Relaxed point defects in Ga3Te2Se (Cmcm)

Each is one defect in a periodic cell, named by the atoms that it adds and removes. Nearby atoms may have rearranged, and its site needn't be the most stable one. Unless it was free, the lattice is the bulk crystal's, which may come from another functional.

One interstitial Ga atom (Ga37Se12Te24, charge -3), loosely relaxed in r2SCAN+rVV10:
73
Lattice="5.9531 10.3089 0 5.9531 -10.3089 0 0 0 -16.6532" pbc="T T T"
Te 8.134 -4.464 -15.756
Te 4.041 2.247 -15.084
Se 5.962 -0.988 -15.019
Te 4.099 -4.53 -14.938
Te 9.988 -1.072 -14.909
Te 8.061 2.333 -14.89
Se 6.047 -7.933 -14.817
Te 1.969 -1.135 -14.803
Se 6.069 5.732 -14.848
Ga 3.939 6.72 -13.974
Ga 6.432 -3.253 -13.905
Ga 5.971 3.511 -13.771
Ga 2.162 3.713 -13.82
Ga 4.134 -0.037 -13.678
Ga 7.817 -0.035 -13.738
Ga 5.979 -10.049 -13.605
Ga 4.227 -6.832 -13.566
Ga 7.986 6.77 -13.629
Ga 6.409 -5.383 -12.408
Ga 9.685 -3.654 -11.517
Ga 5.46 -3.188 -11.386
Ga 7.717 -0.102 -11.296
Ga 5.811 3.508 -11.334
Ga 7.635 -7.334 -11.215
Ga 4.079 -0.044 -11.215
Ga 11.781 0.124 -11.185
Ga 7.83 6.688 -11.2
Ga 9.964 3.329 -11.115
Se 5.735 5.734 -10.289
Te 9.813 -1.298 -10.168
Te 1.928 -1.187 -10.07
Te 7.753 -4.635 -10.03
Se 5.907 -1.114 -9.986
Te 7.763 2.234 -10.029
Te 3.963 2.249 -9.902
Se 5.667 -8.21 -9.744
Te 3.786 -4.71 -9.702
Te 7.929 4.58 -6.763
Te 7.951 -2.303 -6.654
Te 9.936 1.124 -6.689
Te 4.027 4.564 -6.664
Se 6 -5.749 -6.567
Te 3.995 -2.291 -6.643
Te 1.997 1.145 -6.627
Se 5.934 1.097 -6.643
Se 5.958 8.01 -6.573
Ga 4.056 -6.811 -5.466
Ga 7.903 -6.803 -5.377
Ga 5.977 -3.566 -5.405
Ga 4.101 0.057 -5.382
Ga 7.833 0.082 -5.443
Ga 6.043 3.26 -5.434
Ga 4.083 6.903 -5.391
Ga 7.854 6.904 -5.434
Ga 5.956 10.191 -5.404
Ga 4.051 -6.799 -3.031
Ga 5.965 -3.535 -2.982
Ga 7.815 0.098 -3.035
Ga 5.91 3.3 -3.027
Ga 4.075 6.934 -2.955
Ga 7.846 6.914 -2.996
Ga 5.949 10.204 -2.984
Ga 7.88 -6.779 -2.939
Ga 4.092 0.084 -2.949
Se 5.94 -5.72 -1.832
Te 7.938 -2.231 -1.758
Se 5.979 1.15 -1.778
Te 9.917 1.17 -1.759
Te 7.922 4.563 -1.752
Se 5.977 8.024 -1.81
Te 3.979 -2.287 -1.727
Te 1.973 1.154 -1.716
Te 4.031 4.592 -1.668

One interstitial Ga atom (Ga37Se12Te24, charge +2, atomic moments summing to 0.7 μB), relaxed in r2SCAN+rVV10:
73
Lattice="5.9531 10.3089 0 5.9531 -10.3089 0 0 0 -16.6532" pbc="T T T"
Ga 5.93 -5.881 -16.362
Te 1.962 -1.148 -14.928
Te 9.922 -1.14 -14.918
Te 3.975 2.282 -14.914
Te 7.91 2.275 -14.918
Se 5.942 5.724 -14.863
Te 3.947 -4.584 -14.773
Te 7.929 -4.592 -14.784
Se 5.942 -1.144 -14.843
Se 5.943 -8.018 -14.72
Ga 5.946 3.556 -13.652
Ga 5.946 -10.291 -13.609
Ga 5.944 -3.255 -13.586
Ga 4.06 -0.072 -13.649
Ga 7.823 -0.069 -13.644
Ga 1.944 3.323 -13.559
Ga 9.941 3.317 -13.558
Ga 4.154 6.87 -13.626
Ga 7.728 6.87 -13.616
Ga 5.951 -10.2 -11.176
Ga 5.944 -3.314 -11.168
Ga 4.067 -0.075 -11.211
Ga 7.824 -0.07 -11.209
Ga 5.951 3.549 -11.223
Ga 4.057 6.791 -11.182
Ga 7.836 6.794 -11.179
Ga 4.046 -6.968 -11.136
Ga 7.848 -6.97 -11.138
Se 5.946 -8.039 -10.008
Te 3.971 -4.595 -9.952
Te 7.919 -4.598 -9.958
Te 1.971 -1.161 -9.966
Te 9.921 -1.156 -9.972
Se 5.945 -1.143 -10.024
Se 5.945 5.72 -10.039
Te 4.002 2.269 -9.949
Te 7.894 2.268 -9.943
Te 3.968 -2.258 -6.69
Te 7.946 -2.266 -6.695
Te 1.986 1.122 -6.702
Te 9.933 1.13 -6.695
Te 4.017 4.604 -6.705
Te 7.898 4.598 -6.695
Se 5.965 -5.728 -6.596
Se 5.959 1.146 -6.575
Se 5.957 8.034 -6.6
Ga 4.037 -6.814 -5.524
Ga 7.89 -6.822 -5.523
Ga 5.956 -3.519 -5.511
Ga 4.07 0.075 -5.41
Ga 7.844 0.07 -5.411
Ga 5.952 3.32 -5.408
Ga 4.073 6.949 -5.439
Ga 7.84 6.95 -5.441
Ga 5.958 10.204 -5.429
Ga 5.966 -3.367 -3.098
Ga 2.072 3.421 -3.106
Ga 9.865 3.432 -3.107
Ga 4.074 0.071 -2.972
Ga 7.845 0.071 -2.97
Ga 5.962 3.324 -2.976
Ga 4.076 6.95 -3.007
Ga 7.842 6.953 -3.007
Ga 5.961 10.196 -3.003
Se 5.971 -5.726 -2.251
Se 5.96 1.151 -1.799
Se 5.96 8.024 -1.821
Te 3.987 -2.289 -1.73
Te 7.943 -2.288 -1.722
Te 1.974 1.164 -1.729
Te 9.951 1.172 -1.736
Te 3.989 4.608 -1.722
Te 7.942 4.607 -1.728

One interstitial Te atom (Ga36Se12Te25, charge +2), relaxed in r2SCAN+rVV10:
73
Lattice="5.9531 10.3089 0 5.9531 -10.3089 0 0 0 -16.6532" pbc="T T T"
Te 8.637 4.189 -16.543
Te 7.925 -4.564 -14.909
Te 1.926 -1.104 -14.892
Se 5.927 -1.106 -14.859
Te 9.934 -1.126 -14.911
Te 3.932 2.326 -14.885
Se 5.883 -7.955 -14.823
Se 5.906 5.774 -14.803
Te 3.977 -4.432 -14.532
Te 7.83 2.267 -14.547
Ga 5.924 -10.126 -13.625
Ga 7.787 -6.909 -13.629
Ga 6.157 -3.174 -13.559
Ga 7.835 -0.268 -13.577
Ga 4.04 -0.038 -13.635
Ga 4.05 6.844 -13.617
Ga 4.138 -6.934 -13.453
Ga 5.769 3.672 -13.534
Ga 7.658 6.937 -13.532
Ga 5.931 -10.129 -11.193
Ga 7.797 -6.905 -11.191
Ga 4.037 -0.031 -11.201
Ga 4.037 6.846 -11.185
Ga 5.953 -3.251 -11.13
Ga 7.803 -0.039 -11.136
Ga 5.876 3.631 -11.123
Ga 7.746 6.87 -11.118
Ga 4.074 -6.918 -11.044
Te 3.944 -4.512 -9.953
Se 5.906 -1.082 -9.981
Te 9.918 -1.108 -9.955
Se 5.965 -7.994 -9.942
Te 7.907 -4.558 -9.939
Te 1.941 -1.082 -9.929
Te 3.925 2.308 -9.935
Te 7.863 2.32 -9.942
Se 5.886 5.785 -9.937
Te 9.941 1.072 -6.763
Se 6.042 -5.732 -6.714
Te 4.017 -2.305 -6.721
Te 7.93 -2.309 -6.655
Se 5.944 1.08 -6.657
Te 3.97 4.586 -6.736
Se 5.934 7.997 -6.664
Te 1.993 1.111 -6.632
Te 7.941 4.543 -6.622
Ga 4.201 -6.885 -5.615
Ga 5.953 -3.603 -5.451
Ga 7.84 0.064 -5.451
Ga 5.885 3.247 -5.533
Ga 7.845 6.975 -5.534
Ga 7.863 -6.821 -5.447
Ga 4.094 0.012 -5.415
Ga 4.086 6.91 -5.444
Ga 5.939 10.149 -5.447
Ga 4.376 -7.005 -3.217
Ga 1.89 -3.136 -3.108
Ga 5.687 3.142 -3.118
Ga 7.87 -6.831 -3.004
Ga 5.955 -3.601 -3.023
Ga 4.089 0.003 -2.972
Ga 7.844 0.054 -3.016
Ga 4.086 6.913 -3.012
Ga 5.95 10.139 -3.01
Te 7.975 4.509 -2.585
Se 5.967 -5.771 -1.83
Te 7.93 -2.313 -1.775
Te 1.981 1.109 -1.764
Se 5.964 1.111 -1.784
Te 9.951 1.123 -1.755
Se 5.959 7.978 -1.79
Te 3.994 -2.346 -1.705
Te 4 4.574 -1.714

One interstitial Te atom (Ga36Se12Te25, charge +4), relaxed in r2SCAN+rVV10:
73
Lattice="5.9531 10.3089 0 5.9531 -10.3089 0 0 0 -16.6532" pbc="T T T"
Te 7.925 -4.625 -14.973
Te 9.941 -1.161 -14.993
Te 1.954 -1.163 -14.929
Se 5.951 -1.165 -14.862
Te 3.967 2.255 -14.939
Se 5.925 5.709 -14.899
Te 7.953 2.288 -14.654
Se 5.862 -7.987 -14.648
Te 3.947 -4.596 -14.634
Ga 4.062 -0.096 -13.664
Ga 4.049 6.806 -13.718
Ga 7.897 -6.914 -13.638
Ga 6.096 -3.293 -13.634
Ga 7.868 -0.222 -13.648
Ga 11.873 0.029 -13.63
Ga 5.822 3.614 -13.635
Ga 7.66 6.857 -13.61
Ga 4.067 -6.939 -13.265
Ga 4.063 6.802 -11.278
Ga 5.951 -10.203 -11.191
Ga 7.833 -6.958 -11.192
Ga 5.953 -3.354 -11.197
Ga 4.059 -0.091 -11.235
Ga 7.844 -0.075 -11.197
Ga 5.951 3.548 -11.194
Ga 7.822 6.782 -11.171
Ga 4.069 -6.959 -10.878
Se 5.947 -1.166 -10.086
Se 5.91 5.72 -10.057
Te 7.954 -4.602 -10
Te 1.97 -1.168 -9.981
Te 9.929 -1.178 -9.993
Te 3.98 2.26 -9.995
Se 6.023 -8.071 -9.949
Te 3.973 -4.527 -9.887
Te 7.846 2.239 -9.893
Te 9.938 1.094 -6.769
Se 6.049 -5.674 -6.727
Te 3.994 -2.252 -6.666
Te 7.93 -2.267 -6.663
Te 2.007 1.153 -6.663
Te 3.988 4.617 -6.662
Te 7.867 4.627 -6.735
Se 5.918 1.156 -6.597
Se 5.959 8.037 -6.583
Ga 4.105 -6.786 -5.783
Ga 7.842 -6.795 -5.474
Ga 5.958 -3.55 -5.471
Ga 7.829 0.099 -5.477
Ga 5.954 3.323 -5.455
Ga 7.854 6.959 -5.458
Ga 5.956 10.22 -5.461
Ga 4.071 0.071 -5.376
Ga 4.071 6.965 -5.424
Ga 4.144 -6.823 -3.399
Ga 7.931 -6.833 -3.025
Ga 5.948 -3.451 -3.032
Ga 1.932 -3.21 -3.009
Ga 0.162 -0.154 -3.021
Ga 7.684 0.031 -3.037
Ga 5.843 3.259 -3.013
Ga 4.08 6.97 -2.997
Ga 4.073 0.062 -2.935
Se 5.912 -5.74 -2.013
Te 9.931 1.165 -2.014
Te 8.011 4.568 -2.037
Se 5.971 8.03 -1.787
Te 4.008 -2.278 -1.664
Te 7.933 -2.269 -1.728
Te 1.995 1.181 -1.687
Se 5.944 1.167 -1.747
Te 3.996 4.625 -1.716
Te 9.908 3.458 -0.007

One interstitial Te atom (Ga36Se12Te25, charge -2), loosely relaxed in r2SCAN+rVV10:
73
Lattice="5.9531 10.3089 0 5.9531 -10.3089 0 0 0 -16.6532" pbc="T T T"
Te 4.321 -4.758 -15.469
Se 5.704 5.705 -15.188
Te 1.945 -1.094 -15.12
Te 7.932 -4.64 -14.869
Te 9.875 -1.135 -14.86
Se 5.979 -8.119 -14.805
Se 5.911 -1.205 -14.79
Te 4.003 2.251 -14.843
Te 7.941 2.362 -14.799
Ga 7.94 6.602 -14.688
Ga 5.839 -3.445 -13.654
Ga 3.994 -0.146 -13.653
Ga 5.933 3.715 -13.67
Ga 7.82 -6.993 -13.641
Ga 4.18 -6.839 -13.646
Ga 7.767 -0.043 -13.648
Ga 4.13 6.844 -13.582
Ga 5.966 10.277 -13.568
Te 2.499 -4.299 -12.313
Ga 6.516 7.647 -11.798
Ga 7.819 -6.98 -11.198
Ga 5.748 -3.444 -11.166
Ga 3.931 -0.108 -11.212
Ga 7.734 -0.008 -11.24
Ga 5.95 3.849 -11.239
Ga 5.977 -10.189 -11.134
Ga 4.171 -6.778 -11.134
Ga 3.908 6.758 -11.14
Se 5.878 -1.168 -10.118
Te 4.04 2.297 -10.071
Te 7.892 2.392 -10.115
Se 5.961 -8.024 -9.98
Te 7.803 -4.644 -9.957
Te 9.815 -1.102 -10.019
Se 5.756 5.835 -9.858
Te 1.944 -1.129 -9.838
Te 4.135 -4.684 -9.518
Te 2.068 1.125 -6.652
Te 4.062 4.557 -6.676
Se 6.061 -5.774 -6.553
Te 4.081 -2.313 -6.642
Te 8.009 -2.32 -6.631
Se 6.044 1.108 -6.568
Te 10.019 1.127 -6.649
Te 8 4.543 -6.627
Se 6.034 7.995 -6.561
Ga 4.165 -6.836 -5.395
Ga 7.95 -6.842 -5.397
Ga 6.043 -3.602 -5.39
Ga 1.977 -3.398 -5.412
Ga 0.095 -0.134 -5.391
Ga 4.152 0.038 -5.393
Ga 7.931 0.039 -5.385
Ga 6.014 3.285 -5.394
Ga 4.157 6.892 -5.397
Ga 4.171 -6.848 -2.971
Ga 6.055 -3.598 -2.968
Ga 1.977 -3.395 -2.979
Ga 0.098 -0.136 -2.961
Ga 4.159 0.039 -2.959
Ga 6.013 3.273 -2.971
Ga 2.008 3.46 -2.997
Ga 4.161 6.888 -2.961
Ga 7.935 0.039 -2.948
Se 6.079 -5.784 -1.825
Se 6.044 1.11 -1.768
Te 8.005 4.547 -1.75
Se 6.046 7.986 -1.794
Te 4.077 -2.32 -1.72
Te 8.024 -2.325 -1.704
Te 2.071 1.132 -1.711
Te 10.03 1.122 -1.687
Te 4.058 4.546 -1.698

One interstitial Te atom (Ga36Se12Te25, charge -4), loosely relaxed in r2SCAN+rVV10:
73
Lattice="5.9531 10.3089 0 5.9531 -10.3089 0 0 0 -16.6532" pbc="T T T"
Te 4.09 -4.538 -15.6
Te 2.084 -1.257 -15.259
Te 7.883 2.151 -15.18
Se 5.931 -8.268 -14.998
Te 9.932 -1.296 -14.961
Se 5.98 -1.203 -14.893
Te 3.934 2.293 -14.86
Se 6.025 5.598 -14.907
Te 7.874 -4.69 -14.819
Ga 2.273 -3.701 -13.832
Ga 5.703 -3.436 -13.811
Ga 0.205 -0.181 -13.825
Ga 4.028 -0.147 -13.833
Ga 7.854 -0.055 -13.761
Ga 7.616 -7.095 -13.707
Ga 6.095 3.44 -13.745
Ga 4.19 6.687 -13.694
Ga 9.997 1.785 -13.235
Te 3.925 -6.03 -12.591
Ga 6.783 7.534 -12.018
Ga 3.95 -0.109 -11.381
Ga 11.751 0.217 -11.406
Ga 7.643 -7.003 -11.263
Ga 5.533 -3.455 -11.311
Ga 7.786 -0.062 -11.323
Ga 6.031 3.571 -11.308
Ga 3.984 6.651 -11.287
Ga 3.966 -6.763 -10.203
Se 5.858 -1.164 -10.225
Te 3.938 2.289 -10.169
Se 5.998 5.74 -10.2
Te 7.723 -4.615 -10.133
Te 9.875 -1.231 -10.15
Te 1.883 -1.107 -10.092
Se 5.971 -8.11 -9.808
Te 7.703 2.15 -9.757
Te 3.899 -4.325 -9.363
Te 2.026 1.264 -6.661
Te 4.043 4.699 -6.687
Te 7.976 -2.174 -6.641
Te 4.051 -2.106 -6.602
Te 9.981 1.251 -6.573
Te 7.979 4.689 -6.594
Se 6.027 -5.636 -6.541
Se 5.994 1.257 -6.503
Se 6.017 8.127 -6.521
Ga 7.922 -6.703 -5.372
Ga 6.001 -3.447 -5.381
Ga 1.981 -3.239 -5.359
Ga 0.086 0.001 -5.351
Ga 4.114 7.029 -5.383
Ga 4.136 -6.688 -5.345
Ga 4.087 0.236 -5.322
Ga 7.873 0.161 -5.336
Ga 5.984 3.439 -5.349
Ga 5.994 -3.439 -2.951
Ga 4.131 -6.696 -2.912
Ga 7.92 -6.718 -2.939
Ga 1.987 -3.248 -2.921
Ga 0.081 0.005 -2.924
Ga 4.086 0.214 -2.925
Ga 7.879 0.163 -2.904
Ga 5.992 3.424 -2.925
Ga 4.123 7.026 -2.943
Se 6.037 -5.618 -1.774
Se 6.017 8.118 -1.782
Te 7.984 -2.204 -1.674
Te 4.067 -2.136 -1.666
Te 9.993 1.244 -1.674
Se 5.992 1.252 -1.749
Te 7.977 4.692 -1.677
Te 2.02 1.269 -1.615
Te 4.037 4.7 -1.642

One interstitial Te atom (Ga36Se12Te25, charge +1, atomic moments summing to 0.6 μB), loosely relaxed in r2SCAN+rVV10:
73
Lattice="5.9531 10.3089 0 5.9531 -10.3089 0 0 0 -16.6532" pbc="T T T"
Te 8.92 5.145 -16.639
Te 7.916 -4.576 -14.892
Te 1.955 -1.152 -14.867
Te 7.935 2.383 -14.868
Se 5.926 -7.974 -14.781
Se 5.966 -1.097 -14.799
Te 9.921 -1.123 -14.839
Te 3.959 2.309 -14.826
Se 5.92 5.77 -14.746
Te 4.012 -4.474 -14.095
Ga 5.96 -10.157 -13.603
Ga 7.809 -6.909 -13.585
Ga 4.051 -0.071 -13.599
Ga 7.835 0.001 -13.619
Ga 5.934 3.593 -13.576
Ga 4.034 6.819 -13.578
Ga 6.234 -3.142 -13.477
Ga 10.032 3.233 -13.439
Ga 7.612 6.95 -13.42
Ga 5.964 -10.175 -11.167
Ga 7.798 -6.921 -11.152
Ga 4.044 -0.094 -11.166
Ga 7.803 0 -11.17
Ga 6.012 -3.252 -11.07
Ga 5.94 3.581 -11.147
Ga 4.03 6.796 -11.145
Ga 4.05 -7.005 -11.023
Ga 7.726 6.854 -11.017
Te 3.971 -4.557 -9.963
Se 5.95 -1.076 -9.952
Te 9.899 -1.125 -9.983
Te 3.957 2.276 -9.967
Se 5.975 -8.035 -9.919
Te 7.917 -4.595 -9.871
Se 5.877 5.719 -9.902
Te 1.953 -1.102 -9.849
Te 7.86 2.299 -9.845
Te 4.009 -2.321 -6.785
Te 9.93 1.077 -6.776
Te 3.957 4.583 -6.76
Se 6.002 -5.739 -6.73
Te 7.917 -2.303 -6.67
Te 1.979 1.103 -6.654
Se 5.928 1.062 -6.673
Te 7.912 4.543 -6.669
Se 5.903 8.017 -6.724
Ga 4.156 -6.877 -5.612
Ga 5.868 3.244 -5.561
Ga 7.818 6.987 -5.606
Ga 7.847 -6.82 -5.487
Ga 5.93 -3.602 -5.484
Ga 4.074 -0.021 -5.46
Ga 7.834 0.066 -5.466
Ga 4.082 6.911 -5.481
Ga 5.921 10.148 -5.463
Ga 4.269 -6.967 -3.211
Ga 5.647 3.125 -3.154
Ga 7.8 7.053 -3.194
Ga 7.853 -6.836 -3.056
Ga 5.944 -3.615 -3.057
Ga 4.05 -0.021 -3.01
Ga 7.834 0.053 -3.032
Ga 4.07 6.9 -3.049
Ga 5.92 10.143 -3.026
Te 7.868 4.451 -2.529
Se 5.964 -5.79 -1.887
Se 5.956 7.958 -1.853
Te 3.944 -2.405 -1.762
Te 7.915 -2.325 -1.806
Te 1.963 1.107 -1.795
Se 5.919 1.079 -1.833
Te 9.923 1.138 -1.762
Te 3.967 4.565 -1.744

One interstitial Te atom (Ga36Se12Te25, charge +3, atomic moments summing to 0.6 μB), loosely relaxed in r2SCAN+rVV10:
73
Lattice="5.9531 10.3089 0 5.9531 -10.3089 0 0 0 -16.6532" pbc="T T T"
Te 7.778 -4.644 -14.99
Te 1.799 -1.169 -14.949
Te 9.765 -1.169 -14.925
Te 3.81 2.241 -14.9
Se 5.774 5.666 -14.866
Se 5.799 -1.193 -14.849
Se 5.737 -8.019 -14.711
Te 7.729 2.203 -14.678
Te 3.74 -4.639 -14.483
Ga 9.845 -3.532 -13.696
Ga 3.904 -0.125 -13.657
Ga 7.705 -6.935 -13.628
Ga 5.973 -3.308 -13.638
Ga 7.67 -0.213 -13.586
Ga 11.731 0.034 -13.624
Ga 5.701 3.547 -13.587
Ga 7.439 6.892 -13.589
Ga 9.829 3.176 -13.316
Ga 3.938 6.781 -11.258
Ga 7.706 -6.96 -11.2
Ga 5.847 -3.37 -11.202
Ga 3.931 -0.102 -11.224
Ga 11.782 0.108 -11.196
Ga 5.82 3.528 -11.162
Ga 7.671 6.801 -11.16
Ga 7.71 -0.112 -11.149
Ga 9.893 3.284 -10.929
Se 5.806 -1.195 -10.052
Te 3.844 -4.573 -9.955
Te 7.824 -4.613 -9.971
Te 1.842 -1.162 -9.953
Te 9.827 -1.197 -9.973
Te 3.84 2.249 -9.967
Se 5.796 5.708 -10.028
Se 5.902 -8.073 -9.937
Te 7.727 2.217 -9.857
Te 10.065 1.089 -6.774
Se 6.174 -5.675 -6.728
Te 8.071 -2.256 -6.697
Te 4.114 -2.249 -6.725
Te 2.122 1.136 -6.679
Te 4.154 4.621 -6.722
Te 8.033 4.612 -6.691
Se 6.053 1.164 -6.596
Se 6.075 8.032 -6.6
Ga 4.274 -6.815 -5.717
Ga 6.085 -3.521 -5.504
Ga 2.037 -3.33 -5.482
Ga 0.126 -0.103 -5.45
Ga 7.955 0.094 -5.467
Ga 2.062 3.518 -5.52
Ga 4.203 0.063 -5.401
Ga 6.08 3.332 -5.441
Ga 4.191 6.952 -5.436
Ga 4.425 -6.846 -3.338
Ga 6.139 -3.459 -3.087
Ga 2.082 -3.082 -3.052
Ga 2.144 3.498 -3.094
Ga 0.225 -0.087 -3.022
Ga 4.224 0.08 -2.963
Ga 7.939 0.094 -3.034
Ga 5.946 3.243 -3.002
Ga 4.231 6.973 -3.006
Te 8.162 4.641 -2.232
Se 6.177 -5.695 -2.04
Te 8.09 -2.244 -1.754
Se 6.11 1.156 -1.761
Te 10.088 1.237 -1.849
Se 6.101 8.073 -1.803
Te 4.188 -2.266 -1.693
Te 2.138 1.197 -1.737
Te 4.128 4.633 -1.709
Te 3.792 -6.478 -0.002

One interstitial Te atom (Ga36Se12Te25, charge -1, atomic moments summing to 0.6 μB), loosely relaxed in r2SCAN+rVV10:
73
Lattice="5.9531 10.3089 0 5.9531 -10.3089 0 0 0 -16.6532" pbc="T T T"
Te 4.294 -4.739 -15.483
Te 1.932 -1.061 -15.166
Se 5.709 5.682 -15.217
Te 7.935 -4.627 -14.877
Te 9.887 -1.138 -14.881
Te 3.999 2.249 -14.867
Se 5.976 -8.105 -14.811
Se 5.917 -1.189 -14.825
Te 7.929 2.346 -14.828
Ga 7.907 6.656 -14.76
Ga 4.155 -6.849 -13.678
Ga 5.839 -3.415 -13.69
Ga 3.99 -0.152 -13.691
Ga 7.776 -0.051 -13.661
Ga 5.931 3.698 -13.681
Ga 7.838 -6.989 -13.65
Ga 0.014 0.012 -13.611
Ga 4.123 6.814 -13.649
Te 2.504 -4.278 -12.395
Ga 7.738 -0.016 -11.253
Ga 6.679 7.46 -11.323
Ga 5.956 -10.209 -11.165
Ga 7.826 -6.975 -11.218
Ga 4.153 -6.776 -11.178
Ga 5.764 -3.419 -11.21
Ga 3.949 -0.12 -11.249
Ga 5.933 3.767 -11.239
Ga 3.984 6.787 -11.183
Se 5.878 -1.166 -10.127
Te 4.015 2.27 -10.06
Te 7.906 2.377 -10.112
Se 5.944 -8.032 -10.046
Te 7.842 -4.604 -10.036
Te 9.821 -1.105 -10.005
Te 1.94 -1.058 -9.769
Se 5.728 5.73 -9.765
Te 4.193 -4.695 -9.553
Te 4.076 -2.312 -6.623
Te 8.006 -2.31 -6.626
Te 2.063 1.127 -6.625
Se 6.039 1.112 -6.567
Te 10.016 1.127 -6.641
Te 4.049 4.559 -6.643
Te 7.998 4.552 -6.609
Se 6.025 7.997 -6.552
Se 6.058 -5.77 -6.529
Ga 4.158 -6.84 -5.381
Ga 7.94 -6.842 -5.382
Ga 6.047 -3.59 -5.376
Ga 1.966 -3.389 -5.396
Ga 0.085 -0.134 -5.379
Ga 4.157 0.04 -5.38
Ga 7.924 0.046 -5.379
Ga 6.015 3.283 -5.386
Ga 4.147 6.904 -5.383
Ga 4.165 -6.845 -2.957
Ga 6.052 -3.585 -2.956
Ga 1.97 -3.39 -2.968
Ga 0.089 -0.133 -2.95
Ga 6.007 3.273 -2.967
Ga 1.998 3.455 -2.989
Ga 4.155 6.902 -2.951
Ga 4.159 0.047 -2.949
Ga 7.929 0.046 -2.942
Se 6.079 -5.778 -1.825
Se 6.042 1.117 -1.758
Se 6.041 7.991 -1.782
Te 4.07 -2.312 -1.718
Te 8.017 -2.315 -1.695
Te 2.065 1.134 -1.708
Te 10.023 1.129 -1.678
Te 7.996 4.549 -1.749
Te 4.047 4.551 -1.71

One interstitial Te atom (Ga36Se12Te25, charge -3, atomic moments summing to 0.5 μB), loosely relaxed in r2SCAN+rVV10:
73
Lattice="5.9531 10.3089 0 5.9531 -10.3089 0 0 0 -16.6532" pbc="T T T"
Te 4.058 -4.503 -15.557
Te 2.064 -1.252 -15.224
Te 7.884 2.108 -15.16
Se 5.917 -8.236 -14.999
Te 9.929 -1.301 -14.924
Se 5.967 -1.223 -14.865
Te 3.931 2.259 -14.859
Se 5.979 5.569 -14.916
Te 7.836 -4.696 -14.841
Ga 8.068 6.633 -13.961
Ga 5.69 -3.448 -13.763
Ga 4.031 -0.163 -13.783
Ga 0.187 -0.115 -13.837
Ga 7.633 -7.1 -13.707
Ga 7.828 -0.094 -13.729
Ga 6.091 3.395 -13.733
Ga 4.109 6.646 -13.721
Ga 9.983 1.833 -13.228
Te 3.835 -5.991 -12.585
Ga 7.105 7.301 -11.781
Ga 11.666 0.237 -11.443
Ga 7.667 -6.995 -11.269
Ga 5.576 -3.449 -11.271
Ga 3.964 -0.123 -11.335
Ga 7.787 -0.073 -11.289
Ga 6.043 3.508 -11.296
Ga 4.017 6.664 -11.304
Ga 3.965 -6.762 -10.214
Se 5.869 -1.17 -10.181
Se 5.99 5.69 -10.164
Te 7.77 -4.608 -10.131
Te 9.883 -1.246 -10.128
Te 1.846 -1.086 -10.072
Te 3.93 2.276 -10.143
Se 5.974 -8.122 -9.853
Te 7.718 2.137 -9.727
Te 3.927 -4.323 -9.36
Te 7.986 -2.167 -6.657
Te 2.03 1.272 -6.661
Te 4.042 4.707 -6.678
Te 4.058 -2.094 -6.602
Te 9.986 1.259 -6.591
Te 7.981 4.697 -6.608
Se 6.033 -5.623 -6.546
Se 5.995 1.266 -6.519
Se 6.019 8.131 -6.541
Ga 4.138 -6.679 -5.368
Ga 7.918 -6.698 -5.378
Ga 6.015 -3.432 -5.39
Ga 1.98 -3.233 -5.379
Ga 0.086 0.002 -5.371
Ga 7.878 0.168 -5.362
Ga 5.991 3.446 -5.365
Ga 4.12 7.043 -5.39
Ga 4.097 0.246 -5.331
Ga 6.004 -3.421 -2.965
Ga 4.127 7.038 -2.953
Ga 4.133 -6.683 -2.936
Ga 7.917 -6.705 -2.946
Ga 1.984 -3.233 -2.943
Ga 0.082 0.013 -2.944
Ga 4.097 0.234 -2.936
Ga 7.885 0.177 -2.931
Ga 5.994 3.439 -2.941
Se 6.034 -5.603 -1.792
Se 6.004 1.268 -1.766
Se 6.02 8.13 -1.794
Te 7.989 -2.187 -1.691
Te 4.066 -2.121 -1.697
Te 9.998 1.26 -1.7
Te 4.033 4.709 -1.659
Te 7.98 4.707 -1.704
Te 2.021 1.278 -1.636

One interstitial Se atom (Ga36Se13Te24, charge +2), relaxed in r2SCAN+rVV10:
73
Lattice="5.9531 10.3089 0 5.9531 -10.3089 0 0 0 -16.6532" pbc="T T T"
Se 5.656 5.874 -15.487
Te 4.109 -4.633 -15.176
Te 8.025 2.255 -15.07
Se 5.956 -8.05 -14.93
Te 7.865 -4.564 -14.935
Te 1.934 -1.148 -14.897
Se 5.923 -1.125 -14.93
Te 9.864 -1.143 -14.93
Te 3.917 2.293 -14.886
Ga 6.013 3.737 -14.387
Ga 7.733 6.607 -14.429
Ga 4.108 -6.907 -13.728
Ga 7.745 -6.902 -13.697
Ga 5.878 -3.27 -13.708
Ga 4.088 -0.102 -13.691
Ga 7.766 -0.045 -13.704
Ga 11.824 0.128 -13.697
Ga 4.078 6.78 -13.735
Se 7.353 5.05 -12.491
Ga 4.11 -6.906 -11.26
Ga 7.742 -6.905 -11.276
Ga 5.883 -3.271 -11.27
Ga 4.086 -0.107 -11.275
Ga 7.766 -0.046 -11.271
Ga 11.829 0.124 -11.283
Ga 4.083 6.781 -11.237
Ga 6.006 3.73 -10.607
Ga 7.73 6.602 -10.547
Te 1.934 -1.153 -10.073
Te 3.914 2.289 -10.087
Se 5.955 -8.056 -10.049
Te 7.868 -4.566 -10.041
Se 5.927 -1.129 -10.043
Te 9.868 -1.141 -10.048
Te 8.025 2.262 -9.92
Te 4.109 -4.634 -9.812
Se 5.657 5.861 -9.49
Te 2.038 1.115 -6.65
Se 6.015 -5.751 -6.565
Te 4.035 -2.299 -6.621
Te 7.989 -2.313 -6.624
Se 6.016 1.12 -6.585
Te 9.997 1.123 -6.613
Te 3.995 4.538 -6.565
Te 7.979 4.562 -6.594
Se 6.008 8.005 -6.565
Ga 7.853 -6.865 -5.373
Ga 4.141 -6.828 -5.384
Ga 6.013 -3.582 -5.38
Ga 7.886 0.045 -5.385
Ga 4.136 0.058 -5.388
Ga 6.005 3.27 -5.379
Ga 4.13 6.92 -5.382
Ga 7.888 6.934 -5.383
Ga 6.026 10.167 -5.381
Ga 7.854 -6.864 -2.953
Ga 4.141 -6.824 -2.95
Ga 6.016 -3.584 -2.951
Ga 6.011 3.267 -2.957
Ga 4.127 6.925 -2.953
Ga 7.897 6.932 -2.951
Ga 6.027 10.168 -2.953
Ga 7.894 0.042 -2.948
Ga 4.133 0.059 -2.95
Se 6.015 -5.751 -1.761
Se 6.018 1.115 -1.756
Te 4.005 4.542 -1.774
Se 6.014 8 -1.775
Te 4.043 -2.296 -1.712
Te 7.985 -2.313 -1.702
Te 2.036 1.114 -1.683
Te 10.003 1.13 -1.72
Te 7.981 4.56 -1.735
